Relaxed structures from a DFT study of C2 adsorbed on Co/Si-terminated CoSi(100) precovered with 13.7 Si per nm²

They can include metastable forms and reference structures, such as a clean host or a free molecule. Learned potentials proposed many of the starting structures, and made any amorphous part.

A slab (C2Co48Si64), relaxed in rev-vdW-DF2 with the first 48 atoms held:
114
Lattice="12.4992 0 0 -3.1248 9.3744 0 0 0 25" pbc="T T F"
Co 0 2.219 6
Co 6.25 2.219 6
Co 3.125 5.344 6
Co 9.374 5.344 6
Co 0 8.469 6
Co 6.25 8.469 6
Si 0.983 0 6.055
Si 7.232 0 6.055
Si 4.107 3.125 6.055
Si 10.357 3.125 6.055
Si 0.983 6.25 6.055
Si 7.232 6.25 6.055
Si 4.687 0.58 6.874
Si 10.937 0.58 6.874
Co 2.468 1.562 6.929
Co 8.718 1.562 6.929
Si 1.562 3.704 6.874
Si 7.812 3.704 6.874
Co -0.657 4.687 6.929
Co 5.593 4.687 6.929
Si -1.562 6.829 6.874
Si 4.687 6.829 6.874
Co 2.468 7.812 6.929
Co 8.718 7.812 6.929
Co 4.687 2.468 8.21
Co 10.937 2.468 8.21
Co 1.562 5.593 8.21
Co 7.812 5.593 8.21
Co -1.562 8.718 8.21
Co 4.687 8.718 8.21
Si 0.58 1.562 8.264
Si 6.829 1.562 8.264
Si 3.704 4.687 8.264
Si 9.954 4.687 8.264
Si 0.58 7.812 8.264
Si 6.829 7.812 8.264
Co 5.344 0 9.139
Co 11.594 0 9.139
Si 3.125 0.983 9.084
Si 9.374 0.983 9.084
Co 2.219 3.125 9.139
Co 8.469 3.125 9.139
Si 0 4.107 9.084
Si 6.25 4.107 9.084
Co -0.906 6.25 9.139
Co 5.344 6.25 9.139
Si 3.125 7.232 9.084
Si 9.374 7.232 9.084
Co 0.01 2.22 10.413
Co 6.274 2.215 10.41
Co 3.125 5.339 10.433
Co 9.376 5.337 10.435
Co -0.016 8.456 10.431
Co 6.248 8.455 10.445
Si 0.98 0.012 10.511
Si 7.242 0.004 10.501
Si 4.12 3.124 10.452
Si 10.364 3.132 10.488
Si 0.976 6.246 10.484
Si 7.238 6.25 10.476
Si 4.69 0.579 11.256
Si 10.938 0.584 11.281
Co 2.447 1.577 11.349
Si 1.56 3.697 11.293
Si 7.822 3.685 11.29
Co 5.614 4.705 11.325
Si 4.68 6.838 11.302
Si -1.574 6.861 11.304
Co 2.492 7.81 11.302
Co 8.742 7.808 11.324
Co 8.697 1.562 11.389
Co -0.65 4.706 11.355
Co 4.718 2.457 12.555
Co 10.963 2.459 12.604
Co 1.537 5.526 12.641
Si 3.736 4.617 12.653
Co 7.815 5.507 12.659
Si 0.586 7.785 12.718
Si 6.848 1.545 12.846
Si 0.6 1.63 12.843
Si 9.997 4.642 12.755
Si 6.865 7.722 12.755
Co 4.759 8.68 12.754
Co -1.545 8.799 12.755
Si 3.226 0.964 13.449
Si 9.473 0.919 13.493
Si 6.218 3.955 13.454
Co -0.956 6.296 13.51
Si 9.337 7.143 13.48
Si 2.994 7.205 13.463
Co 2.205 9.309 13.451
Co 8.461 9.287 13.473
Si 0.01 4.072 13.578
Co 5.283 6.145 13.618
Co 2.295 3.124 13.655
Co 8.456 3.098 13.705
Si 2.891 5.253 14.847
Si 8.416 5.193 14.928
Si 5.071 7.918 15.002
Si 0.625 0.21 15.144
Si -0.823 7.914 15.153
Si 6.529 0.105 15.382
Si 4.181 0.041 15.564
Si 10.764 0.306 15.582
Si 3.625 2.456 15.564
Si 1.278 2.442 15.703
Si 7.301 2.353 15.698
Si 9.651 2.386 15.653
Si 6.126 5.386 15.696
Si -1.845 5.819 15.678
Si -0.819 3.682 15.799
C 6.695 8.266 16.222
C 6.293 7.08 16.467
Si 5.468 3.428 16.834

A slab (C2Co48Si64), relaxed in rev-vdW-DF2 with the first 48 atoms held:
114
Lattice="12.4992 0 0 -3.1248 9.3744 0 0 0 25" pbc="T T F"
Co 0 2.219 6
Co 6.25 2.219 6
Co 3.125 5.344 6
Co 9.374 5.344 6
Co 0 8.469 6
Co 6.25 8.469 6
Si 0.983 0 6.055
Si 7.232 0 6.055
Si 4.107 3.125 6.055
Si 10.357 3.125 6.055
Si 0.983 6.25 6.055
Si 7.232 6.25 6.055
Si 4.687 0.58 6.874
Si 10.937 0.58 6.874
Co 2.468 1.562 6.929
Co 8.718 1.562 6.929
Si 1.562 3.704 6.874
Si 7.812 3.704 6.874
Co -0.657 4.687 6.929
Co 5.593 4.687 6.929
Si -1.562 6.829 6.874
Si 4.687 6.829 6.874
Co 2.468 7.812 6.929
Co 8.718 7.812 6.929
Co 4.687 2.468 8.21
Co 10.937 2.468 8.21
Co 1.562 5.593 8.21
Co 7.812 5.593 8.21
Co -1.562 8.718 8.21
Co 4.687 8.718 8.21
Si 0.58 1.562 8.264
Si 6.829 1.562 8.264
Si 3.704 4.687 8.264
Si 9.954 4.687 8.264
Si 0.58 7.812 8.264
Si 6.829 7.812 8.264
Co 5.344 0 9.139
Co 11.594 0 9.139
Si 3.125 0.983 9.084
Si 9.374 0.983 9.084
Co 2.219 3.125 9.139
Co 8.469 3.125 9.139
Si 0 4.107 9.084
Si 6.25 4.107 9.084
Co -0.906 6.25 9.139
Co 5.344 6.25 9.139
Si 3.125 7.232 9.084
Si 9.374 7.232 9.084
Co -0.007 2.213 10.426
Co 6.272 2.208 10.421
Co 3.131 5.334 10.428
Co 9.364 5.33 10.426
Co 0.006 8.462 10.42
Co 6.251 8.466 10.44
Si 0.984 0.009 10.48
Si 7.246 0.009 10.518
Si 4.126 3.113 10.462
Si 10.357 3.114 10.497
Si 7.23 6.247 10.473
Si 0.982 6.259 10.475
Si 4.69 0.566 11.269
Si 10.942 0.593 11.308
Co 2.455 1.578 11.324
Si 1.552 3.693 11.276
Si 7.809 3.673 11.306
Co -0.654 4.691 11.34
Co 5.618 4.686 11.349
Si -1.564 6.843 11.281
Si 4.683 6.851 11.292
Co 2.482 7.814 11.313
Co 8.718 7.811 11.328
Co 8.724 1.566 11.425
Co 4.709 2.423 12.588
Si 3.726 4.587 12.642
Co 1.552 5.538 12.607
Co -1.557 8.74 12.613
Co 10.974 2.496 12.71
Si 9.956 4.683 12.683
Co 7.799 5.513 12.655
Si 6.849 7.756 12.737
Si 6.839 1.548 12.827
Si 0.611 1.561 12.788
Si 0.563 7.781 12.812
Co 4.735 8.737 12.756
Si 3.207 0.903 13.436
Si 3.089 7.189 13.43
Si 6.162 4.017 13.549
Si 0.079 4.103 13.549
Co -0.974 6.219 13.512
Co 5.296 6.232 13.516
Si 9.379 7.13 13.491
Co 2.189 9.268 13.5
Co 8.517 9.252 13.508
Si 9.494 0.913 13.577
Co 2.233 3.061 13.615
Co 8.443 3.121 13.768
Si 2.867 5.267 14.805
Si 10.673 3.303 14.931
Si 8.157 5.219 14.92
Si 5.424 7.755 15.183
Si 0.359 0.532 15.293
Si 3.622 9.263 15.322
Si -0.517 7.321 15.437
Si 7.398 9.097 15.543
Si 7.313 2.156 15.568
Si 0.828 2.908 15.642
Si 10.496 5.528 15.602
Si 3.094 2.347 15.699
Si 1.426 8.693 15.676
Si 5.265 3.319 15.768
Si 5.936 5.542 15.834
C -1.19 9.058 15.831
C 3.079 0.477 15.96
Si 9.518 1.759 16.216

A slab (C2Co48Si64), relaxed in rev-vdW-DF2 with the first 48 atoms held:
114
Lattice="12.4992 0 0 -3.1248 9.3744 0 0 0 25" pbc="T T F"
Co 0 2.219 6
Co 6.25 2.219 6
Co 3.125 5.344 6
Co 9.374 5.344 6
Co 0 8.469 6
Co 6.25 8.469 6
Si 0.983 0 6.055
Si 7.232 0 6.055
Si 4.107 3.125 6.055
Si 10.357 3.125 6.055
Si 0.983 6.25 6.055
Si 7.232 6.25 6.055
Si 4.687 0.58 6.874
Si 10.937 0.58 6.874
Co 2.468 1.562 6.929
Co 8.718 1.562 6.929
Si 1.562 3.704 6.874
Si 7.812 3.704 6.874
Co -0.657 4.687 6.929
Co 5.593 4.687 6.929
Si -1.562 6.829 6.874
Si 4.687 6.829 6.874
Co 2.468 7.812 6.929
Co 8.718 7.812 6.929
Co 4.687 2.468 8.21
Co 10.937 2.468 8.21
Co 1.562 5.593 8.21
Co 7.812 5.593 8.21
Co -1.562 8.718 8.21
Co 4.687 8.718 8.21
Si 0.58 1.562 8.264
Si 6.829 1.562 8.264
Si 3.704 4.687 8.264
Si 9.954 4.687 8.264
Si 0.58 7.812 8.264
Si 6.829 7.812 8.264
Co 5.344 0 9.139
Co 11.594 0 9.139
Si 3.125 0.983 9.084
Si 9.374 0.983 9.084
Co 2.219 3.125 9.139
Co 8.469 3.125 9.139
Si 0 4.107 9.084
Si 6.25 4.107 9.084
Co -0.906 6.25 9.139
Co 5.344 6.25 9.139
Si 3.125 7.232 9.084
Si 9.374 7.232 9.084
Co 0.012 2.208 10.404
Co 6.251 2.21 10.423
Co 9.378 5.34 10.418
Co 3.134 5.351 10.423
Co 0 8.473 10.433
Co 6.241 8.457 10.434
Si 0.989 0.003 10.512
Si 7.231 0.002 10.509
Si 4.113 3.127 10.498
Si 10.361 3.126 10.472
Si 7.23 6.248 10.472
Si 0.986 6.267 10.463
Si 4.69 0.574 11.325
Si 10.94 0.579 11.26
Si 1.559 3.687 11.266
Si 7.808 3.686 11.288
Co -0.656 4.694 11.315
Si 4.696 6.837 11.315
Si -1.565 6.851 11.289
Co 8.74 7.795 11.303
Co 2.471 1.557 11.368
Co 8.696 1.57 11.363
Co 5.602 4.696 11.354
Co 2.507 7.799 11.359
Co 4.697 2.472 12.646
Co 10.95 2.452 12.588
Co 1.545 5.533 12.571
Co 7.846 5.518 12.614
Si 10.007 4.646 12.723
Si 0.609 7.794 12.72
Si 6.864 7.76 12.746
Co -1.51 8.74 12.73
Co 4.735 8.746 12.726
Si 0.591 1.575 12.799
Si 6.827 1.607 12.803
Si 3.725 4.681 12.756
Co 8.495 9.272 13.414
Si 9.485 0.896 13.451
Co 2.2 3.116 13.529
Si -0.011 4.036 13.492
Co -0.931 6.256 13.483
Si 3.164 7.09 13.545
Si 9.352 7.135 13.452
Co 2.272 9.229 13.533
Si 3.175 1.008 13.609
Co 8.475 3.129 13.647
Si 6.224 4.065 13.559
Co 5.353 6.243 13.551
Si 8.418 5.2 14.888
Si 1.816 5.515 14.889
Si 3.95 9.365 14.991
Si 0.513 0.042 15.194
Si -0.911 7.766 15.214
Si 5.595 7.705 15.307
Si 1.024 9.092 15.405
Si 3.184 3.667 15.52
Si 7.468 9.257 15.524
Si 9.795 2.174 15.577
Si 1.307 2.284 15.59
Si 7.49 2.258 15.574
Si -1.814 5.619 15.606
Si -0.748 3.526 15.731
Si 6.222 5.482 15.805
Si 5.429 3.301 16.229
C 4.564 0.713 16.883
C 4.918 1.849 17.261

A slab (C2Co48Si64), relaxed in rev-vdW-DF2 with the first 48 atoms held:
114
Lattice="12.4992 0 0 -3.1248 9.3744 0 0 0 25" pbc="T T F"
Co 0 2.219 6
Co 6.25 2.219 6
Co 3.125 5.344 6
Co 9.374 5.344 6
Co 0 8.469 6
Co 6.25 8.469 6
Si 0.983 0 6.055
Si 7.232 0 6.055
Si 4.107 3.125 6.055
Si 10.357 3.125 6.055
Si 0.983 6.25 6.055
Si 7.232 6.25 6.055
Si 4.687 0.58 6.874
Si 10.937 0.58 6.874
Co 2.468 1.562 6.929
Co 8.718 1.562 6.929
Si 1.562 3.704 6.874
Si 7.812 3.704 6.874
Co -0.657 4.687 6.929
Co 5.593 4.687 6.929
Si -1.562 6.829 6.874
Si 4.687 6.829 6.874
Co 2.468 7.812 6.929
Co 8.718 7.812 6.929
Co 4.687 2.468 8.21
Co 10.937 2.468 8.21
Co 1.562 5.593 8.21
Co 7.812 5.593 8.21
Co -1.562 8.718 8.21
Co 4.687 8.718 8.21
Si 0.58 1.562 8.264
Si 6.829 1.562 8.264
Si 3.704 4.687 8.264
Si 9.954 4.687 8.264
Si 0.58 7.812 8.264
Si 6.829 7.812 8.264
Co 5.344 0 9.139
Co 11.594 0 9.139
Si 3.125 0.983 9.084
Si 9.374 0.983 9.084
Co 2.219 3.125 9.139
Co 8.469 3.125 9.139
Si 0 4.107 9.084
Si 6.25 4.107 9.084
Co -0.906 6.25 9.139
Co 5.344 6.25 9.139
Si 3.125 7.232 9.084
Si 9.374 7.232 9.084
Co 0.015 2.219 10.408
Co 6.268 2.216 10.412
Co 3.123 5.338 10.429
Co 9.376 5.333 10.431
Co -0.008 8.463 10.43
Co 6.236 8.453 10.434
Si 0.985 0.016 10.515
Si 7.233 0.004 10.518
Si 4.12 3.119 10.461
Si 10.365 3.127 10.483
Si 0.978 6.248 10.485
Si 7.238 6.247 10.468
Si 4.689 0.589 11.271
Si 10.942 0.578 11.265
Si 1.551 3.689 11.302
Si 7.823 3.683 11.296
Co -0.649 4.699 11.335
Co 5.619 4.707 11.302
Si 4.674 6.844 11.315
Si -1.571 6.858 11.293
Co 2.487 7.811 11.318
Co 8.734 7.791 11.31
Co 2.454 1.584 11.372
Co 8.697 1.557 11.381
Co 4.734 2.48 12.595
Co 10.985 2.458 12.591
Si 3.738 4.613 12.631
Co 1.543 5.524 12.626
Si 10.013 4.638 12.743
Co 7.824 5.518 12.665
Si 0.598 7.781 12.736
Co -1.535 8.782 12.734
Si 6.831 7.718 12.752
Co 4.717 8.714 12.767
Si 0.611 1.61 12.882
Si 6.852 1.574 12.889
Co 8.465 9.242 13.411
Si 9.507 0.9 13.452
Si 3.232 0.967 13.483
Si 6.229 4.051 13.451
Co -0.952 6.296 13.491
Si 9.34 7.128 13.463
Si 3.033 7.197 13.486
Co 2.199 9.304 13.457
Si -0.001 4.085 13.574
Co 5.242 6.2 13.592
Co 2.294 3.126 13.709
Co 8.5 3.073 13.662
Si 8.418 5.123 14.897
Si 2.962 5.213 14.851
Si 0.468 0.06 15.168
Si -0.844 7.887 15.152
Si 5.347 8.016 15.177
Si 6.601 0.089 15.307
Si 7.397 9.277 15.518
Si 4.202 0.018 15.573
Si 9.765 2.181 15.6
Si 7.475 2.263 15.647
Si -1.845 5.731 15.609
Si 1.151 2.282 15.687
Si 3.443 2.369 15.729
Si -0.832 3.584 15.782
C 6.862 4.898 15.966
Si 5.231 5.828 15.98
C 6.434 3.632 16.369
Si 4.744 3.74 17.245

A slab (C2Co48Si64), relaxed in rev-vdW-DF2 with the first 48 atoms held:
114
Lattice="12.4992 0 0 -3.1248 9.3744 0 0 0 25" pbc="T T F"
Co 0 2.219 6
Co 6.25 2.219 6
Co 3.125 5.344 6
Co 9.374 5.344 6
Co 0 8.469 6
Co 6.25 8.469 6
Si 0.983 0 6.055
Si 7.232 0 6.055
Si 4.107 3.125 6.055
Si 10.357 3.125 6.055
Si 0.983 6.25 6.055
Si 7.232 6.25 6.055
Si 4.687 0.58 6.874
Si 10.937 0.58 6.874
Co 2.468 1.562 6.929
Co 8.718 1.562 6.929
Si 1.562 3.704 6.874
Si 7.812 3.704 6.874
Co -0.657 4.687 6.929
Co 5.593 4.687 6.929
Si -1.562 6.829 6.874
Si 4.687 6.829 6.874
Co 2.468 7.812 6.929
Co 8.718 7.812 6.929
Co 4.687 2.468 8.21
Co 10.937 2.468 8.21
Co 1.562 5.593 8.21
Co 7.812 5.593 8.21
Co -1.562 8.718 8.21
Co 4.687 8.718 8.21
Si 0.58 1.562 8.264
Si 6.829 1.562 8.264
Si 3.704 4.687 8.264
Si 9.954 4.687 8.264
Si 0.58 7.812 8.264
Si 6.829 7.812 8.264
Co 5.344 0 9.139
Co 11.594 0 9.139
Si 3.125 0.983 9.084
Si 9.374 0.983 9.084
Co 2.219 3.125 9.139
Co 8.469 3.125 9.139
Si 0 4.107 9.084
Si 6.25 4.107 9.084
Co -0.906 6.25 9.139
Co 5.344 6.25 9.139
Si 3.125 7.232 9.084
Si 9.374 7.232 9.084
Co 0.011 2.216 10.401
Co 6.282 2.234 10.404
Co 3.126 5.344 10.434
Co 9.359 5.334 10.442
Co 6.246 8.445 10.436
Co -0.004 8.459 10.428
Si 0.983 0.006 10.509
Si 7.243 0.012 10.501
Si 4.12 3.137 10.454
Si 10.36 3.132 10.476
Si 0.98 6.246 10.478
Si 7.226 6.232 10.505
Si 4.702 0.573 11.253
Si 10.939 0.574 11.26
Si 1.554 3.68 11.29
Si 7.819 3.699 11.328
Co -0.654 4.702 11.327
Si 4.684 6.846 11.334
Si -1.572 6.858 11.286
Co 2.499 7.807 11.317
Co 8.736 7.78 11.323
Co 2.448 1.568 11.352
Co 8.701 1.575 11.36
Co 5.61 4.709 11.375
Co 4.718 2.433 12.518
Co 10.976 2.466 12.569
Co 1.515 5.494 12.628
Si 3.72 4.625 12.676
Si 10.004 4.648 12.741
Si 0.633 7.778 12.725
Co -1.512 8.78 12.733
Co 4.723 8.766 12.712
Si 0.593 1.602 12.828
Co 7.794 5.494 12.768
Si 6.835 7.725 12.771
Si 6.856 1.607 12.855
Si 9.507 0.919 13.439
Co 8.48 9.253 13.4
Si 3.26 0.945 13.452
Co -0.921 6.303 13.461
Si 9.357 7.135 13.478
Si 3.092 7.185 13.484
Co 2.246 9.293 13.463
Co 2.26 3.084 13.641
Si 6.165 3.98 13.576
Si -0.046 4.069 13.589
Co 5.231 6.279 13.627
Co 8.534 3.092 13.686
Si 2.527 5.216 14.806
Si 8.542 5.201 15.006
Si -0.815 7.927 15.112
Si 5.382 8.063 15.14
Si 0.472 0.071 15.168
Si 6.663 0.176 15.312
Si 7.425 9.324 15.513
Si 9.881 2.231 15.573
Si 1.147 2.322 15.625
Si -1.727 5.782 15.592
Si 1.145 9.337 15.561
Si 3.417 2.25 15.652
Si 7.619 2.331 15.727
Si 4.981 4.029 15.721
Si -0.764 3.649 15.889
C 7.192 5.083 16.303
C 6.706 3.778 16.419
Si 5.637 6.162 16.489

A slab (Co48Si64), relaxed in rev-vdW-DF2 with the first 48 atoms held:
112
Lattice="12.4992 0 0 -3.1248 9.3744 0 0 0 25" pbc="T T F"
Co 0 2.219 6
Co 6.25 2.219 6
Co 3.125 5.344 6
Co 9.374 5.344 6
Co 0 8.469 6
Co 6.25 8.469 6
Si 0.983 0 6.055
Si 7.232 0 6.055
Si 4.107 3.125 6.055
Si 10.357 3.125 6.055
Si 0.983 6.25 6.055
Si 7.232 6.25 6.055
Si 4.687 0.58 6.874
Si 10.937 0.58 6.874
Co 2.468 1.562 6.929
Co 8.718 1.562 6.929
Si 1.562 3.704 6.874
Si 7.812 3.704 6.874
Co -0.657 4.687 6.929
Co 5.593 4.687 6.929
Si -1.562 6.829 6.874
Si 4.687 6.829 6.874
Co 2.468 7.812 6.929
Co 8.718 7.812 6.929
Co 4.687 2.468 8.21
Co 10.937 2.468 8.21
Co 1.562 5.593 8.21
Co 7.812 5.593 8.21
Co -1.562 8.718 8.21
Co 4.687 8.718 8.21
Si 0.58 1.562 8.264
Si 6.829 1.562 8.264
Si 3.704 4.687 8.264
Si 9.954 4.687 8.264
Si 0.58 7.812 8.264
Si 6.829 7.812 8.264
Co 5.344 0 9.139
Co 11.594 0 9.139
Si 3.125 0.983 9.084
Si 9.374 0.983 9.084
Co 2.219 3.125 9.139
Co 8.469 3.125 9.139
Si 0 4.107 9.084
Si 6.25 4.107 9.084
Co -0.906 6.25 9.139
Co 5.344 6.25 9.139
Si 3.125 7.232 9.084
Si 9.374 7.232 9.084
Co 0.001 2.214 10.423
Co 6.271 2.214 10.41
Co 3.128 5.332 10.433
Co 9.365 5.334 10.418
Co -0.008 8.455 10.434
Co 6.249 8.465 10.435
Si 0.98 0.007 10.501
Si 7.243 0.015 10.509
Si 4.122 3.119 10.462
Si 10.364 3.117 10.492
Si 0.983 6.246 10.474
Si 7.229 6.25 10.467
Si 4.691 0.575 11.258
Si 10.938 0.591 11.297
Si 1.563 3.69 11.286
Si 7.805 3.673 11.297
Co -0.643 4.7 11.347
Co 5.609 4.698 11.346
Si -1.566 6.852 11.296
Si 4.68 6.852 11.292
Co 2.493 7.806 11.305
Co 8.738 7.797 11.326
Co 2.446 1.565 11.355
Co 8.712 1.571 11.408
Co 4.725 2.439 12.569
Si 9.953 4.693 12.645
Co 1.536 5.531 12.635
Co 7.785 5.503 12.639
Co 10.966 2.495 12.664
Si 3.731 4.607 12.662
Si 0.594 7.745 12.733
Si 6.838 7.761 12.716
Co -1.546 8.749 12.732
Co 4.724 8.747 12.739
Si 0.593 1.583 12.816
Si 6.855 1.574 12.835
Si 3.232 0.918 13.446
Co 2.202 9.271 13.436
Co -0.971 6.242 13.527
Co 5.283 6.267 13.526
Si 9.335 7.103 13.494
Si 3.085 7.183 13.457
Co 8.473 9.245 13.463
Si 9.49 0.921 13.553
Co 2.253 3.088 13.63
Si 0.085 4.046 13.569
Si 6.17 4.039 13.554
Co 8.491 3.146 13.79
Si 2.768 5.229 14.824
Si 10.651 3.638 14.927
Si 8.197 5.259 14.912
Si 5.391 7.864 15.147
Si -0.87 7.957 15.057
Si 0.522 0.246 15.177
Si 3.505 9.307 15.267
Si 7.412 9.167 15.539
Si 3.297 2.171 15.647
Si 7.306 2.18 15.604
Si 1.098 9.288 15.554
Si 1.007 2.61 15.721
Si 5.313 3.42 15.78
Si 5.986 5.643 15.816
Si 10.452 5.892 15.75
Si 9.55 1.906 16.035
